Relaxed crystal structures

ZrRhZn2 (Fm-3m), relaxed in r2SCAN:
{"group": "Fm-3m", "cell": {"a": 6.258}, "sites": [["Zr", "4a", 0, 0, 0], ["Zn", "8c", 0.25, 0.25, 0.25], ["Rh", "4b", 0.5, 0.5, 0.5]]}

Rh2TiGa (Fm-3m), relaxed in r2SCAN:
{"group": "Fm-3m", "cell": {"a": 6.08}, "sites": [["Ti", "4a", 0, 0, 0], ["Rh", "8c", 0.25, 0.25, 0.25], ["Ga", "4b", 0.5, 0.5, 0.5]]}

Ta2ReRh (Fm-3m), relaxed in r2SCAN:
{"group": "Fm-3m", "cell": {"a": 6.362}, "sites": [["Re", "4a", 0, 0, 0], ["Ta", "8c", 0.25, 0.25, 0.25], ["Rh", "4b", 0.5, 0.5, 0.5]]}

TaRh2Zn (Fm-3m), relaxed in r2SCAN:
{"group": "Fm-3m", "cell": {"a": 6.156}, "sites": [["Ta", "4a", 0, 0, 0], ["Rh", "8c", 0.25, 0.25, 0.25], ["Zn", "4b", 0.5, 0.5, 0.5]]}

Rh2TaGa (Fm-3m), relaxed in r2SCAN:
{"group": "Fm-3m", "cell": {"a": 6.198}, "sites": [["Ta", "4a", 0, 0, 0], ["Rh", "8c", 0.25, 0.25, 0.25], ["Ga", "4b", 0.5, 0.5, 0.5]]}

MgRhGa2 (Fm-3m), relaxed in PBE:
{"group": "Fm-3m", "cell": {"a": 6.279}, "sites": [["Mg", "4a", 0, 0, 0], ["Ga", "8c", 0.25, 0.25, 0.25], ["Rh", "4b", 0.5, 0.5, 0.5]]}

Ta2MoRh (Fm-3m), relaxed in r2SCAN:
{"group": "Fm-3m", "cell": {"a": 6.376}, "sites": [["Mo", "4a", 0, 0, 0], ["Ta", "8c", 0.25, 0.25, 0.25], ["Rh", "4b", 0.5, 0.5, 0.5]]}

Ta2CrRh (Fm-3m), relaxed in r2SCAN:
{"group": "Fm-3m", "cell": {"a": 6.251}, "sites": [["Cr", "4a", 0, 0, 0], ["Ta", "8c", 0.25, 0.25, 0.25], ["Rh", "4b", 0.5, 0.5, 0.5]]}

Ta2VRh (Fm-3m), relaxed in r2SCAN:
{"group": "Fm-3m", "cell": {"a": 6.294}, "sites": [["V", "4a", 0, 0, 0], ["Ta", "8c", 0.25, 0.25, 0.25], ["Rh", "4b", 0.5, 0.5, 0.5]]}

Ta2WRh (Fm-3m), relaxed in r2SCAN:
{"group": "Fm-3m", "cell": {"a": 6.392}, "sites": [["W", "4a", 0, 0, 0], ["Ta", "8c", 0.25, 0.25, 0.25], ["Rh", "4b", 0.5, 0.5, 0.5]]}
